Relaxed structures: Pnma Ru4Si3(001) on I4/mmm Th2N2Te(102)

3 cells of Ru4Si3(001) on 1 of Th2N2Te(102), with [010] along [010]; the film is strained by +2.2% and −0.5% in the plane and −0.8% along its normal. The learned potential PET-MAD placed the film on the substrate, for up to three pairs of terminations. DFT then relaxed up to 6 Å on each side of the interface, with the rest of the substrate held and the rest of the film rigid, and the same atoms of each slab alone.

The interface (22 N, 48 Ru, 36 Si, 11 Te and 22 Th atoms), relaxed in r2SCAN+rVV10:
139
Lattice="4.0962 0 0 0 15.4389 0 0 0 50.4" pbc="T T F"
Th 2.046 13.398 7.544
N 4.093 14.288 7.864
Te 0.008 10.719 8.004
N 4.091 6.868 8.052
Th 2.041 7.755 8.575
Th 4.088 4.819 9.228
Te 2.05 2.023 9.746
N 2.047 13.559 9.701
N 2.044 5.804 9.763
Th 4.091 14.576 10.208
Th 2.045 11.517 10.915
Te 0.009 8.647 11.447
N 4.096 4.813 11.487
N 4.095 12.551 11.462
Th 2.04 5.758 12.122
Th 4.093 2.731 12.614
N 2.048 3.748 13.199
N 2.048 11.467 13.199
Te 2.048 15.327 13.199
Th 0 12.434 13.805
Th 2.048 9.414 14.33
N 0 2.661 14.935
Te 0 6.521 14.935
N 0 10.381 14.935
Th 2.048 3.628 15.54
Th 0 0.608 16.066
N 2.048 1.574 16.671
N 2.048 9.294 16.671
Te 2.048 13.153 16.671
Th 0 10.26 17.276
Th 2.048 7.24 17.802
N 0 0.487 18.407
Te 0 4.347 18.407
N 0 8.207 18.407
Th 2.048 1.454 19.012
Th 0 13.873 19.538
N 2.048 7.12 20.143
Te 2.048 10.98 20.143
N 2.048 14.84 20.143
Th 0 8.12 20.754
Th 2.048 5.111 21.326
Te 4.096 2.244 21.913
N 0 6.073 21.926
N 0.001 13.704 21.86
Th 2.049 14.726 22.419
Th 0.002 11.684 23.111
Te 2.048 8.851 23.642
N 2.05 12.684 23.602
N 2.049 5.052 23.717
Th 0 6.09 24.252
Th 2.049 3.08 24.89
Te 0.002 0.194 24.998
N 0 3.999 25.345
N 0.003 11.934 25.542
Th 2.051 13.078 25.857
Si 0.004 11.344 27.211
Ru 0.004 4.083 27.408
Si 0.005 6.573 27.482
Ru 0.006 8.99 27.483
Si 0.007 1.693 27.568
Ru 0.006 14.779 27.56
Ru 2.053 10.902 28.305
Ru 2.053 5.965 28.357
Ru 2.055 1.031 28.526
Si 2.053 3.587 28.728
Si 2.054 8.594 28.768
Si 2.054 14.079 28.844
Ru 0.005 12.721 29.302
Ru 0.005 7.529 29.689
Ru 0.006 2.488 29.759
Ru 0.005 10.149 30.041
Ru 0.006 5.003 30.118
Ru 0.006 15.319 30.147
Si 2.054 11.335 30.701
Si 2.054 6.18 30.803
Si 2.054 1.015 30.948
Ru 2.054 8.56 31.249
Ru 2.054 13.675 31.218
Ru 2.054 3.421 31.285
Ru 0.006 1.635 32.338
Ru 0.006 6.779 32.33
Si 0.006 9.355 32.313
Ru 0.006 11.896 32.272
Si 0.006 14.426 32.331
Si 0.006 4.208 32.355
Si 2.055 2.469 33.509
Ru 2.054 5.102 33.547
Si 2.055 7.615 33.509
Ru 2.054 10.248 33.547
Si 2.055 12.761 33.509
Ru 2.054 15.395 33.547
Si 0.005 0.826 34.639
Ru 0.006 3.339 34.601
Si 0.005 5.972 34.639
Ru 0.006 8.485 34.601
Si 0.005 11.118 34.639
Ru 0.006 13.632 34.601
Si 2.053 4.277 35.842
Si 2.053 9.423 35.842
Si 2.053 14.569 35.842
Ru 2.053 1.682 35.867
Ru 2.053 6.828 35.867
Ru 2.053 11.975 35.867
Ru 0.005 5.053 36.885
Ru 0.005 10.2 36.885
Ru 0.005 15.346 36.885
Si 0.003 2.331 37.241
Si 0.003 7.477 37.241
Si 0.003 12.623 37.241
Ru 2.054 3.431 38.069
Ru 2.054 8.577 38.069
Ru 2.054 13.723 38.069
Ru 2.051 0.855 38.543
Ru 2.051 6.001 38.543
Ru 2.051 11.147 38.543
Si 0.003 4.946 39.474
Si 0.003 10.092 39.474
Si 0.003 15.239 39.474
Ru 0.005 2.481 39.715
Ru 0.005 7.627 39.715
Ru 0.005 12.773 39.715
Ru 2.05 4.224 40.666
Ru 2.05 9.371 40.666
Ru 2.05 14.517 40.666
Si 2.053 1.705 40.765
Si 2.053 6.851 40.765
Si 2.053 11.997 40.765
Ru 0.005 0.712 41.918
Ru 0.005 5.858 41.918
Ru 0.005 11.004 41.918
Si 0.004 3.403 42.023
Si 0.004 8.549 42.023
Si 0.004 13.696 42.023
Ru 2.052 2.554 42.963
Si 2.053 5.046 42.978
Ru 2.052 7.7 42.963
Si 2.053 10.192 42.978
Ru 2.052 12.847 42.963
Si 2.053 15.339 42.978

The slab of I4/mmm Th2N2Te(102) alone (22 N, 11 Te and 22 Th atoms), relaxed in r2SCAN+rVV10:
55
Lattice="4.0962 0 0 0 15.4389 0 0 0 32" pbc="T T F"
Th 2.046 13.398 6.875
N 4.093 14.288 7.195
Te 0.008 10.719 7.335
N 4.091 6.868 7.383
Th 2.041 7.755 7.906
Th 4.088 4.819 8.558
N 2.047 13.559 9.032
Te 2.05 2.023 9.077
N 2.044 5.804 9.093
Th 4.091 14.576 9.538
Th 2.045 11.517 10.246
N 4.096 4.813 10.818
Te 0.009 8.647 10.777
N 4.095 12.551 10.792
Th 2.04 5.758 11.453
Th 4.093 2.731 11.945
N 2.048 3.748 12.53
N 2.048 11.467 12.53
Te 2.048 15.327 12.53
Th 0 12.434 13.135
Th 2.048 9.414 13.661
N 0 2.661 14.266
Te 0 6.521 14.266
N 0 10.381 14.266
Th 2.048 3.628 14.871
Th 0 0.608 15.397
N 2.048 1.574 16.002
N 2.048 9.294 16.002
Te 2.048 13.153 16.002
Th 0 10.26 16.607
Th 2.048 7.24 17.133
N 0 0.487 17.738
Te 0 4.347 17.738
N 0 8.207 17.738
Th 2.048 1.454 18.343
Th 0 13.873 18.869
N 2.048 7.12 19.474
Te 2.048 10.98 19.474
N 2.048 14.84 19.474
Th 0 8.122 20.082
Th 2.048 5.081 20.549
Te 0.001 2.21 21.244
N 0 6.024 21.172
N 0.001 13.74 21.222
Th 2.049 14.758 21.788
Th 0.001 11.7 22.487
N 2.049 5.014 22.913
Te 2.048 8.793 22.925
N 2.049 12.721 22.979
Th 0 6.004 23.45
Th 2.049 3.064 24.076
N 0.001 3.969 24.595
Te 0.001 0.128 24.662
N 0.001 12.018 24.808
Th 2.049 12.918 25.16

The strained slab of Pnma Ru4Si3(001) alone (48 Ru and 36 Si atoms), relaxed in r2SCAN+rVV10:
84
Lattice="4.0962 0 0 0 15.4389 0 0 0 28.8" pbc="T T F"
Si 0.008 1.566 6.616
Si 0.008 6.713 6.616
Si 0.008 11.859 6.616
Ru 0.008 4.127 6.724
Ru 0.008 9.273 6.723
Ru 0.008 14.419 6.724
Ru 2.057 0.86 7.524
Ru 2.056 6.006 7.524
Ru 2.056 11.153 7.524
Si 2.057 3.603 7.93
Si 2.056 8.749 7.93
Si 2.057 13.895 7.93
Ru 0.008 2.439 8.834
Ru 0.008 7.585 8.834
Ru 0.008 12.731 8.834
Ru 0.008 5.016 9.264
Ru 0.008 10.162 9.264
Ru 0.008 15.308 9.264
Si 2.056 1.038 9.958
Si 2.056 6.184 9.958
Si 2.056 11.33 9.958
Ru 2.056 3.421 10.422
Ru 2.056 8.567 10.422
Ru 2.056 13.713 10.422
Ru 0.008 1.622 11.489
Si 0.008 4.189 11.508
Ru 0.008 6.768 11.489
Si 0.008 9.336 11.508
Ru 0.008 11.914 11.489
Si 0.008 14.482 11.508
Si 2.056 2.467 12.684
Ru 2.056 5.1 12.723
Si 2.056 7.613 12.684
Ru 2.056 10.247 12.723
Si 2.056 12.759 12.684
Ru 2.056 15.393 12.723
Si 0.007 0.824 13.814
Ru 0.008 3.337 13.776
Si 0.007 5.97 13.814
Ru 0.008 8.483 13.776
Si 0.007 11.116 13.814
Ru 0.008 13.63 13.776
Ru 2.054 1.68 15.042
Si 2.054 4.275 15.017
Ru 2.054 6.827 15.042
Si 2.054 9.421 15.017
Ru 2.054 11.973 15.042
Si 2.054 14.567 15.017
Ru 0.007 5.052 16.06
Ru 0.007 10.198 16.06
Ru 0.007 15.344 16.06
Si 0.005 2.329 16.416
Si 0.005 7.475 16.416
Si 0.005 12.622 16.416
Ru 2.055 3.429 17.244
Ru 2.055 8.575 17.244
Ru 2.055 13.721 17.244
Ru 2.053 0.853 17.718
Ru 2.053 5.999 17.718
Ru 2.053 11.145 17.718
Si 0.005 4.944 18.65
Si 0.005 10.09 18.65
Si 0.005 15.237 18.65
Ru 0.007 2.479 18.89
Ru 0.007 7.625 18.89
Ru 0.007 12.771 18.89
Ru 2.051 4.222 19.842
Ru 2.051 9.369 19.842
Ru 2.051 14.515 19.842
Si 2.054 1.703 19.941
Si 2.054 6.849 19.941
Si 2.054 11.995 19.941
Ru 0.006 0.71 21.093
Ru 0.006 5.856 21.093
Ru 0.006 11.002 21.093
Si 0.006 3.401 21.199
Si 0.006 8.547 21.199
Si 0.006 13.694 21.199
Ru 2.053 2.552 22.139
Ru 2.053 7.698 22.139
Ru 2.053 12.845 22.139
Si 2.055 5.044 22.153
Si 2.055 10.191 22.153
Si 2.055 15.337 22.153

The interface (22 N, 48 Ru, 36 Si, 11 Te and 22 Th atoms), relaxed in r2SCAN+rVV10:
139
Lattice="4.0962 0 0 0 15.4389 0 0 0 50.4" pbc="T T F"
Th 2.046 13.398 7.455
N 4.093 14.288 7.775
Te 0.008 10.719 7.915
N 4.091 6.868 7.963
Th 2.041 7.755 8.486
Th 4.088 4.819 9.139
N 2.047 13.559 9.612
Te 2.05 2.023 9.657
N 2.044 5.804 9.674
Th 4.091 14.576 10.119
Th 2.045 11.517 10.826
N 4.096 4.813 11.398
Te 0.009 8.647 11.357
N 4.095 12.551 11.373
Th 2.04 5.758 12.033
Th 4.093 2.731 12.525
N 2.048 3.748 13.11
N 2.048 11.467 13.11
Te 2.048 15.327 13.11
Th 0 12.434 13.715
Th 2.048 9.414 14.241
N 0 2.661 14.846
Te 0 6.521 14.846
N 0 10.381 14.846
Th 2.048 3.628 15.451
Th 0 0.608 15.977
N 2.048 1.574 16.582
N 2.048 9.294 16.582
Te 2.048 13.153 16.582
Th 0 10.26 17.187
Th 2.048 7.24 17.713
N 0 0.487 18.318
Te 0 4.347 18.318
N 0 8.207 18.318
Th 2.048 1.454 18.923
Th 0 13.873 19.449
N 2.048 7.12 20.054
Te 2.048 10.98 20.054
N 2.048 14.84 20.054
Th 0 8.124 20.655
Th 2.048 5.127 21.319
Te 0.001 2.341 21.801
N 0 13.761 21.766
N 0 6.09 21.921
Th 2.048 14.756 22.331
Th 0 11.667 22.935
N 2.048 12.678 23.416
Te 2.048 8.836 23.471
N 2.048 5.083 23.812
Th 0 6.241 24.23
Te 0 0.376 24.87
Th 2.049 3.177 25.057
N 0 11.796 25.296
Th 2.049 12.836 25.665
N 0 4.168 25.834
Si 0.001 3.35 27.434
Ru 0.001 6.09 27.394
Si 0.001 8.563 27.436
Ru 0.001 11.202 27.446
Ru 0.001 0.675 27.481
Si 0.001 13.709 27.825
Ru 2.049 2.663 28.443
Si 2.049 5.2 28.424
Si 2.049 10.315 28.442
Si 2.049 0.063 28.549
Ru 2.049 7.829 28.552
Ru 2.049 12.953 28.815
Si 0.001 1.714 29.732
Ru 0.001 4.288 29.686
Si 0.001 6.832 29.719
Ru 0.001 9.46 29.727
Si 0.001 11.879 29.822
Ru 0.001 14.661 29.909
Ru 2.049 0.988 30.808
Ru 2.049 6.04 30.76
Ru 2.049 11.102 30.867
Si 2.049 3.597 31.005
Si 2.049 8.666 30.971
Si 2.049 13.981 31.151
Ru 0 2.594 31.958
Ru 0 7.711 31.954
Ru 0 12.845 31.992
Ru 0.002 0 32.452
Ru 0.002 5.146 32.452
Ru 0.002 10.292 32.452
Si 2.051 1.101 33.276
Si 2.051 6.248 33.276
Si 2.051 11.394 33.276
Ru 2.048 3.524 33.637
Ru 2.048 8.67 33.637
Ru 2.048 13.816 33.637
Ru 0.001 1.744 34.654
Si 4.096 4.295 34.682
Ru 0.001 6.89 34.654
Si 4.096 9.442 34.682
Ru 0.001 12.037 34.654
Si 4.096 14.588 34.682
Ru 2.048 0.086 35.921
Si 2.048 2.599 35.882
Ru 2.048 5.232 35.921
Si 2.048 7.745 35.882
Ru 2.048 10.379 35.921
Si 2.048 12.892 35.882
Si 4.095 0.956 37.013
Ru 0 3.469 36.975
Si 4.095 6.102 37.013
Ru 0 8.616 36.975
Si 4.095 11.248 37.013
Ru 0 13.762 36.975
Ru 2.046 1.812 38.24
Si 2.046 4.407 38.216
Ru 2.046 6.959 38.24
Si 2.046 9.553 38.216
Ru 2.046 12.105 38.24
Si 2.046 14.7 38.216
Ru 4.095 0.021 39.265
Ru 4.095 5.167 39.265
Ru 4.095 10.313 39.265
Si 0.001 2.409 39.719
Si 0.001 7.556 39.719
Si 0.001 12.702 39.719
Ru 2.049 3.58 40.438
Ru 2.049 8.726 40.438
Ru 2.049 13.872 40.438
Ru 2.047 1.014 40.856
Ru 2.047 6.16 40.856
Ru 2.047 11.306 40.856
Si 0.001 4.981 41.749
Si 0.001 10.127 41.749
Si 0.001 15.274 41.749
Ru 4.096 2.577 42.167
Ru 4.096 7.723 42.167
Ru 4.096 12.869 42.167
Ru 2.047 4.509 42.997
Ru 2.047 9.656 42.997
Ru 2.047 14.802 42.997
Si 2.046 1.88 43.065
Si 2.046 7.026 43.065
Si 2.046 12.172 43.065

The strained slab of Pnma Ru4Si3(001) alone (48 Ru and 36 Si atoms), relaxed in r2SCAN+rVV10:
84
Lattice="4.0962 0 0 0 15.4389 0 0 0 28.8" pbc="T T F"
Ru 0.003 0.911 6.643
Si 0.003 3.5 6.623
Ru 0.003 6.057 6.643
Si 0.003 8.647 6.623
Ru 0.003 11.204 6.643
Si 0.003 13.793 6.623
Si 2.051 0.066 7.597
Ru 2.052 2.707 7.621
Si 2.051 5.212 7.597
Ru 2.052 7.853 7.621
Si 2.051 10.359 7.597
Ru 2.052 13 7.621
Si 0.003 1.719 8.869
Ru 0.003 4.336 8.903
Si 0.003 6.865 8.869
Ru 0.003 9.483 8.903
Si 0.003 12.011 8.869
Ru 0.003 14.629 8.903
Ru 2.051 0.97 9.887
Ru 2.051 6.116 9.887
Ru 2.051 11.262 9.887
Si 2.051 3.633 10.131
Si 2.051 8.779 10.131
Si 2.051 13.926 10.131
Ru 0.003 2.593 11.085
Ru 0.003 7.74 11.085
Ru 0.003 12.886 11.085
Ru 0.005 0.026 11.549
Ru 0.005 5.172 11.549
Ru 0.005 10.318 11.549
Si 2.053 1.127 12.372
Si 2.053 6.274 12.372
Si 2.053 11.42 12.372
Ru 2.05 3.55 12.733
Ru 2.05 8.696 12.733
Ru 2.05 13.842 12.733
Ru 0.004 1.77 13.75
Ru 0.004 6.916 13.75
Ru 0.004 12.063 13.75
Si 0.002 4.322 13.778
Si 0.002 9.468 13.778
Si 0.002 14.614 13.778
Ru 2.05 0.112 15.018
Si 2.051 2.625 14.979
Ru 2.05 5.258 15.018
Si 2.051 7.771 14.979
Ru 2.05 10.405 15.018
Si 2.051 12.918 14.979
Si 0.001 0.982 16.109
Ru 0.002 3.495 16.071
Si 0.001 6.128 16.109
Ru 0.002 8.642 16.071
Si 0.001 11.274 16.109
Ru 0.002 13.788 16.071
Ru 2.049 1.838 17.337
Si 2.049 4.433 17.312
Ru 2.049 6.985 17.337
Si 2.049 9.579 17.312
Ru 2.049 12.131 17.337
Si 2.049 14.726 17.312
Ru 0.001 0.047 18.362
Ru 0.001 5.193 18.362
Ru 0.001 10.339 18.362
Si 0.003 2.435 18.815
Si 0.003 7.582 18.815
Si 0.003 12.728 18.815
Ru 2.051 3.606 19.534
Ru 2.051 8.752 19.534
Ru 2.051 13.898 19.534
Ru 2.049 1.04 19.953
Ru 2.049 6.186 19.953
Ru 2.049 11.332 19.953
Si 0.003 5.007 20.846
Si 0.003 10.153 20.846
Si 0.003 15.3 20.846
Ru 0.002 2.603 21.264
Ru 0.002 7.749 21.264
Ru 0.002 12.895 21.264
Ru 2.05 4.535 22.093
Ru 2.05 9.682 22.093
Ru 2.05 14.828 22.093
Si 2.049 1.906 22.162
Si 2.049 7.052 22.162
Si 2.049 12.198 22.162

The interface (22 N, 48 Ru, 36 Si, 11 Te and 22 Th atoms), relaxed in r2SCAN+rVV10:
139
Lattice="4.0962 0 0 0 15.4389 0 0 0 50.4" pbc="T T F"
Th 2.046 13.398 7.587
N 4.093 14.288 7.906
Te 0.008 10.719 8.046
N 4.091 6.868 8.095
Th 2.041 7.755 8.618
Th 4.088 4.819 9.27
N 2.047 13.559 9.744
Te 2.05 2.023 9.789
N 2.044 5.804 9.805
Th 4.091 14.576 10.25
Th 2.045 11.517 10.958
N 4.096 4.813 11.53
Te 0.009 8.647 11.489
N 4.095 12.551 11.504
Th 2.04 5.758 12.164
Th 4.093 2.731 12.657
N 2.048 3.748 13.242
N 2.048 11.467 13.242
Te 2.048 15.327 13.242
Th 0 12.434 13.847
Th 2.048 9.414 14.372
N 0 2.661 14.978
Te 0 6.521 14.978
N 0 10.381 14.978
Th 2.048 3.628 15.583
Th 0 0.608 16.108
N 2.048 1.574 16.714
N 2.048 9.294 16.714
Te 2.048 13.153 16.714
Th 0 10.26 17.319
Th 2.048 7.24 17.845
N 0 0.487 18.45
Te 0 4.347 18.45
N 0 8.207 18.45
Th 2.048 1.454 19.055
Th 0 13.873 19.58
N 2.048 7.12 20.186
Te 2.048 10.98 20.186
N 2.048 14.84 20.186
Th 0 8.122 20.79
Th 2.048 5.127 21.455
Te 0 2.346 21.946
N 0 13.773 21.892
N 0 6.09 22.056
Th 2.048 14.764 22.464
Th 0 11.669 23.05
N 2.048 12.678 23.521
Te 2.049 8.83 23.601
N 2.048 5.076 23.945
Th 0 6.239 24.369
Te 0 0.37 25.03
Th 2.049 3.169 25.18
N 0 11.806 25.393
Th 2.049 12.833 25.77
N 0 4.145 25.977
Ru 0.001 6.098 27.498
Si 0.001 8.583 27.533
Si 0.001 3.319 27.569
Ru 0.001 11.202 27.561
Ru 0.001 0.688 27.672
Si 0.001 13.733 27.95
Si 2.049 10.303 28.546
Ru 2.049 2.644 28.624
Si 2.049 5.226 28.559
Si 2.049 0.045 28.732
Ru 2.049 7.782 28.699
Ru 2.049 12.919 28.89
Ru 0.001 4.316 29.76
Si 0.001 6.821 29.829
Ru 0.001 9.46 29.808
Si 0.001 1.678 29.889
Si 0.001 11.869 29.92
Ru 0.001 14.631 30.08
Si 2.049 3.449 30.97
Ru 2.049 5.979 31
Si 2.049 8.547 30.995
Ru 2.049 0.928 31.05
Ru 2.049 11.093 31.059
Si 2.049 13.668 31.128
Ru 0.001 2.677 32.085
Ru 0.001 7.741 32.073
Ru 0.001 12.811 32.165
Si 0 0.256 32.448
Si 0 5.313 32.399
Si 0 10.381 32.383
Ru 2.047 4.264 33.254
Ru 2.047 9.41 33.254
Ru 2.047 14.556 33.254
Ru 2.051 1.69 33.75
Ru 2.051 6.837 33.75
Ru 2.051 11.983 33.75
Si 0.003 2.792 34.573
Si 0.003 7.938 34.573
Si 0.003 13.085 34.573
Ru 0 0.068 34.934
Ru 0 5.215 34.934
Ru 0 10.361 34.934
Si 2.048 0.84 35.98
Ru 2.05 3.435 35.951
Si 2.048 5.986 35.98
Ru 2.05 8.581 35.951
Si 2.048 11.133 35.98
Ru 2.05 13.727 35.951
Ru 0 1.777 37.219
Si 0.001 4.29 37.18
Ru 0 6.923 37.219
Si 0.001 9.436 37.18
Ru 0 12.07 37.219
Si 0.001 14.583 37.18
Ru 2.048 0.014 38.272
Si 2.047 2.647 38.31
Ru 2.048 5.16 38.272
Si 2.047 7.793 38.31
Ru 2.048 10.306 38.272
Si 2.047 12.939 38.31
Si 4.095 0.961 39.51
Si 4.095 6.108 39.51
Si 4.095 11.254 39.51
Ru 4.095 3.524 39.585
Ru 4.095 8.67 39.585
Ru 4.095 13.816 39.585
Ru 2.046 1.756 40.526
Ru 2.046 6.903 40.526
Ru 2.046 12.049 40.526
Si 2.047 4.34 40.687
Si 2.047 9.486 40.687
Si 2.047 14.633 40.687
Ru 4.094 0.233 41.793
Ru 4.094 5.38 41.793
Ru 4.094 10.526 41.793
Ru 0.001 2.715 42.226
Ru 0.001 7.861 42.226
Ru 0.001 13.008 42.226
Si 2.044 1.12 42.911
Ru 2.048 3.78 42.93
Si 2.044 6.266 42.911
Ru 2.048 8.927 42.93
Si 2.044 11.412 42.911
Ru 2.048 14.073 42.93

The strained slab of Pnma Ru4Si3(001) alone (48 Ru and 36 Si atoms), relaxed in r2SCAN+rVV10:
84
Lattice="4.0962 0 0 0 15.4389 0 0 0 28.8" pbc="T T F"
Ru 0.003 0.92 6.804
Si 0.003 3.518 6.764
Ru 0.003 6.066 6.804
Si 0.003 8.664 6.764
Ru 0.003 11.212 6.804
Si 0.003 13.81 6.764
Si 2.051 0.102 7.761
Ru 2.051 2.709 7.79
Si 2.051 5.248 7.761
Ru 2.051 7.856 7.79
Si 2.051 10.395 7.761
Ru 2.051 13.002 7.79
Si 0.003 1.706 9.008
Si 0.003 6.852 9.008
Si 0.003 11.999 9.008
Ru 0.003 4.328 9.054
Ru 0.003 9.475 9.054
Ru 0.003 14.621 9.054
Ru 2.051 0.922 10.119
Si 2.051 3.443 10.121
Ru 2.051 6.068 10.118
Si 2.051 8.589 10.121
Ru 2.051 11.214 10.118
Si 2.051 13.735 10.121
Ru 0.003 2.61 11.248
Ru 0.003 7.756 11.248
Ru 0.003 12.902 11.248
Si 0.002 0.18 11.488
Si 0.002 5.326 11.488
Si 0.002 10.472 11.488
Ru 2.05 4.31 12.353
Ru 2.05 9.456 12.353
Ru 2.05 14.603 12.353
Ru 2.053 1.737 12.849
Ru 2.053 6.883 12.849
Ru 2.053 12.03 12.849
Si 0.005 2.839 13.673
Si 0.005 7.985 13.673
Si 0.005 13.131 13.673
Ru 0.003 0.115 14.034
Ru 0.003 5.261 14.034
Ru 0.003 10.407 14.034
Si 2.05 0.887 15.079
Ru 2.052 3.481 15.05
Si 2.05 6.033 15.079
Ru 2.052 8.628 15.05
Si 2.05 11.179 15.079
Ru 2.052 13.774 15.05
Ru 0.003 1.823 16.318
Si 0.003 4.336 16.279
Ru 0.003 6.97 16.318
Si 0.003 9.483 16.279
Ru 0.003 12.116 16.318
Si 0.003 14.629 16.279
Ru 2.051 0.06 17.372
Si 2.05 2.693 17.41
Ru 2.051 5.207 17.372
Si 2.05 7.839 17.41
Ru 2.051 10.353 17.372
Si 2.05 12.986 17.41
Si 0.001 1.008 18.61
Si 0.001 6.154 18.61
Si 0.001 11.3 18.61
Ru 0.001 3.57 18.684
Ru 0.001 8.716 18.684
Ru 0.001 13.863 18.684
Ru 2.049 1.803 19.626
Ru 2.049 6.949 19.626
Ru 2.049 12.095 19.626
Si 2.049 4.387 19.787
Si 2.049 9.533 19.787
Si 2.049 14.679 19.787
Ru 0 0.28 20.893
Ru 0 5.426 20.893
Ru 0 10.572 20.893
Ru 0.004 2.761 21.325
Ru 0.004 7.908 21.325
Ru 0.004 13.054 21.325
Si 2.046 1.167 22.01
Ru 2.05 3.827 22.029
Si 2.046 6.313 22.01
Ru 2.05 8.973 22.029
Si 2.046 11.459 22.01
Ru 2.05 14.12 22.029
